Relaxed surfaces of HgMn3Te4 (P-4m2)

Miller indices refer to the conventional cell with roughly a = 4.5 Å, c = 12.6 Å. A slab's termination, or an adsorbate's site, needn't be the most stable one. Unless it was free, the lattice is the bulk crystal's, which may come from another functional.

A (001) slab (2 Hg, 6 Mn and 8 Te atoms), relaxed in r2SCAN+rVV10 with the first 8 atoms held:
16
Lattice="6.3403 0 0 0 6.3403 0 0 0 25.2011" pbc="T T F"
Te 1.585 1.585 10.2
Te 4.755 4.755 10.2
Mn 0 0 11.747
Mn 3.17 3.17 11.747
Te 4.755 1.585 13.294
Te 1.585 4.755 13.294
Mn 3.17 0 14.834
Mn 0 3.17 14.834
Te 4.755 1.585 7.278
Te 1.585 4.755 7.278
Mn 3.17 0 8.65
Mn 0 3.17 8.65
Te 1.585 1.585 16.341
Te 4.755 4.755 16.341
Hg 0 0 18.158
Hg 3.17 3.17 18.158
